Relaxed surfaces of BaCu2S2 (I4/mmm)

Miller indices refer to the conventional cell with roughly a = 3.9 Å, c = 12.6 Å. A slab's termination, or an adsorbate's site, needn't be the most stable one. Unless it was free, the lattice is the bulk crystal's, which may come from another functional.

A (114) slab (12 Ba, 24 Cu and 24 S atoms), relaxed in r2SCAN:
60
Lattice="8.817 0 0 -3.4291 10.4488 0 0 0 28.2452" pbc="T T F"
S 1.013 3.224 6.819
S -0.708 8.452 6.82
Cu 2.322 2.195 8.126
Cu 1.46 4.831 8.121
Cu 0.608 7.426 8.122
Cu -0.259 10.054 8.128
Ba 7.768 2.55 8.955
Ba 6.044 7.77 8.953
S 1.91 6.415 9.539
S 3.617 1.187 9.551
Cu 1.546 0.508 9.899
Cu -0.161 5.736 9.893
S 6.605 5.061 10.173
S 4.883 10.283 10.172
Ba 3.785 4.136 11.01
Ba 2.066 9.359 11.01
S 0.657 3.109 11.827
S -1.059 8.333 11.828
Cu 8.128 1.222 12.133
Cu 7.269 3.827 12.136
Cu 6.411 6.446 12.134
Cu 5.554 9.054 12.133
S 5.783 1.898 12.168
S 4.068 7.122 12.168
Ba 2.835 0.931 13.157
Ba 1.119 6.154 13.158
Cu 6.36 0.674 14.122
Cu 5.517 3.224 14.123
S 6.925 5.166 14.051
Cu 4.643 5.898 14.123
Cu 3.805 8.449 14.122
S 5.212 10.39 14.051
S 3.237 3.956 14.194
S 1.523 9.181 14.194
Ba 0.226 2.967 15.088
Ba -1.488 8.192 15.087
Cu 4.609 0.071 16.11
S 6.095 2 16.077
Cu 3.749 2.676 16.113
Cu 2.894 5.293 16.113
S 4.38 7.225 16.078
Cu 2.038 7.901 16.111
S 2.404 0.789 16.418
S 0.691 6.014 16.417
Ba 6.383 4.988 17.235
Ba 4.664 10.21 17.235
S 3.566 4.064 18.073
S 1.843 9.285 18.072
Cu 1.515 3.39 18.346
Cu -0.207 8.61 18.353
S -0.556 2.711 18.694
S -2.279 7.931 18.706
Ba 4.11 1.348 19.29
Ba 2.404 6.576 19.293
Cu 0.739 1.702 20.119
Cu -0.11 4.292 20.117
Cu -0.977 6.921 20.124
Cu -1.829 9.516 20.124
S 2.048 0.674 21.426
S 0.34 5.895 21.426

A (114) slab (6 Ba, 12 Cu and 12 S atoms), relaxed in r2SCAN with the first 10 atoms held:
30
Lattice="5.4986 0 0 2.7493 8.3774 0 0 0 27.3339" pbc="T T F"
S 2.749 8.2 12.048
Cu 4.124 6.25 12.174
Cu 6.873 6.25 12.174
S 2.749 4.301 12.3
Ba 2.749 1.159 13.211
S 5.499 6.396 14.123
Cu 4.124 4.446 14.248
Cu 6.873 4.446 14.248
S 5.499 2.496 14.374
Ba 2.749 7.732 15.285
S 5.499 3.29 7.794
S 2.749 7.898 8.082
Cu 1.242 1.477 8.376
Cu 4.257 1.477 8.376
Ba 2.749 4.857 8.439
S 2.749 1.58 10.041
Cu 4.116 7.888 9.957
Cu 6.881 7.888 9.957
S 5.499 6.063 10.278
Ba 5.499 3.073 10.979
Cu 1.286 2.698 16.293
Cu 4.213 2.698 16.293
S 2.749 4.574 16.267
S 2.749 0.812 16.647
Ba 5.499 5.958 17.214
Cu 1.223 0.641 18.245
Cu 4.275 0.641 18.245
S 5.499 2.774 18.497
S 2.749 7.191 18.819
Ba 2.749 3.883 19.185

A (103) slab (5 Ba, 10 Cu and 10 S atoms), relaxed in r2SCAN:
25
Lattice="3.8881 0 0 -1.944 8.6 0 0 0 28.6585" pbc="T T F"
S 0 8.493 8.337
Cu 1.944 2.236 8.376
S 0 3.374 8.668
Ba 1.944 6.072 8.721
Cu 0 0.86 9.298
Cu 0 8.29 10.708
S 0 5.941 11.259
Ba 1.944 3.322 11.466
S 0 0.71 11.702
Cu 1.944 6.992 12.194
Cu 0 5.651 13.627
S 0 3.311 14.101
Ba 1.944 0.69 14.329
S 1.944 6.669 14.557
Cu 1.944 4.329 15.031
Cu 0 2.988 16.465
S 0 0.67 16.956
Ba 0 6.658 17.192
S 1.944 4.039 17.399
Cu 1.944 1.69 17.95
Cu 0 0.52 19.36
Ba 0 3.908 19.938
S 1.944 6.606 19.991
S 1.944 1.487 20.322
Cu 0 7.744 20.282

A (110) slab (12 Ba, 24 Cu and 24 S atoms), relaxed in r2SCAN:
60
Lattice="6.8924 0 0 -2.5059 10.0844 0 0 0 32.2957" pbc="T T F"
S 0.619 5.483 7.895
Cu 5.524 5.04 8.503
Cu -0.216 7.339 8.502
Ba 1.022 2.458 9.005
Ba 3.13 7.728 9.076
S -0.87 9.267 9.173
S 5.315 0.744 9.288
S 3.641 4.477 9.35
Cu 4.371 2.53 10.349
Cu 3.367 0.168 10.387
Cu 5.28 4.854 10.987
Cu -0.228 7.954 10.964
Ba 6.795 0.074 11.954
S 2.705 1.796 11.963
S -0.433 3.248 12.016
S 4.95 6.869 12.043
S 1.75 8.176 12.005
Ba 2.127 5.033 12.067
Cu 4.549 2.555 13.239
Cu 0.903 10.021 13.22
Cu 5.63 5.051 13.505
Cu -0.183 7.576 13.498
S 5.221 0.717 14.701
Ba 1.113 2.48 14.769
S 3.798 4.299 14.752
S 0.58 5.755 14.818
Ba 3.297 7.594 14.777
S -0.857 9.414 14.782
Cu 4.53 2.486 16.131
Cu 5.624 4.999 16.14
Cu 3.459 0.035 16.164
Cu -0.141 7.607 16.156
Ba 6.876 0.041 17.527
S -0.552 3.192 17.514
Ba 2.187 5.011 17.519
S 4.904 6.851 17.478
S 1.685 8.307 17.544
S 2.768 1.804 17.595
Cu -1.226 5.029 18.797
Cu -0.147 7.554 18.791
Cu 4.581 2.585 19.076
Cu 0.934 10.051 19.056
Ba 3.356 7.572 20.228
S 5.284 0.725 20.333
Ba 1.194 2.447 20.342
S 3.734 4.43 20.291
S 0.533 5.737 20.253
S -0.976 9.357 20.28
Cu 5.711 4.652 21.332
Cu 0.203 7.752 21.309
Cu 4.622 2.353 21.909
Cu 1.112 10.076 21.947
S 1.843 8.129 22.945
S 2.674 1.777 23.007
S -0.539 3.339 23.123
Ba 2.353 4.877 23.219
Ba 0.075 0.063 23.29
Cu -1.193 5.267 23.793
Cu -0.041 7.566 23.792
S 4.864 7.123 24.401

A (102) slab (14 Ba, 28 Cu and 28 S atoms), relaxed in r2SCAN:
70
Lattice="7.7761 0 0 0 14.8411 0 0 0 27.3907" pbc="T T F"
Ba 0.006 14.56 8.16
Cu 0.004 11.024 8.41
Cu 3.896 11.027 8.359
S 1.928 12.175 8.512
S 5.861 12.178 8.514
S 0.002 8.722 8.782
S 3.9 8.751 8.758
Cu 1.95 9.907 9.537
Cu 5.839 9.899 9.539
S 0.024 3.957 9.623
Ba 1.957 6.498 9.582
Ba 5.834 6.469 9.645
Cu 1.875 2.797 10.006
Cu 5.939 2.829 10.036
S 3.9 3.89 10.159
S 5.86 0.558 10.447
S 1.925 0.546 10.462
Ba 3.894 13.005 10.874
Cu 0.008 9.024 11.139
Cu 3.89 9.083 11.103
Cu 3.903 1.767 11.276
Ba 0.001 12.655 11.291
Cu 0.005 1.415 11.381
S 1.94 10.227 11.922
S 5.845 10.226 11.927
S 0.003 6.817 12.147
S 3.884 6.893 12.167
Cu 1.966 0.619 12.903
Cu 5.807 0.645 12.886
Ba 1.962 4.437 12.878
Cu 1.925 8.064 12.853
Cu 5.854 8.055 12.851
Ba 5.807 4.373 13.054
S 3.884 1.841 13.623
S 7.773 1.89 13.642
S 1.947 13.242 13.748
S 5.836 13.29 13.768
Ba 3.914 10.758 14.336
Cu 0.019 7.068 14.538
Cu 3.867 7.077 14.54
Ba 7.758 10.694 14.512
Cu 3.913 14.487 14.504
Cu 7.754 14.513 14.487
S 5.836 8.239 15.224
S 1.941 8.315 15.244
S 0.004 4.905 15.469
S 3.875 4.905 15.464
Cu 1.939 13.716 16.009
Ba 1.943 2.476 16.1
Cu 5.817 13.364 16.115
Cu 5.83 6.049 16.288
Cu 1.936 6.107 16.252
Ba 5.826 2.127 16.517
S 0.019 14.586 16.928
S 3.86 14.573 16.943
S 5.821 11.241 17.232
Cu 0.069 12.334 17.385
Cu 3.781 12.303 17.355
Ba 3.886 8.663 17.746
Ba 7.763 8.633 17.809
S 1.92 11.175 17.768
Cu 3.881 5.232 17.852
Cu 7.77 5.224 17.854
S 1.942 6.41 18.608
S 5.82 6.38 18.633
S 0.016 2.957 18.879
S 3.86 2.953 18.877
Cu 1.94 4.108 18.981
Cu 5.824 4.105 19.032
Ba 1.938 0.572 19.231
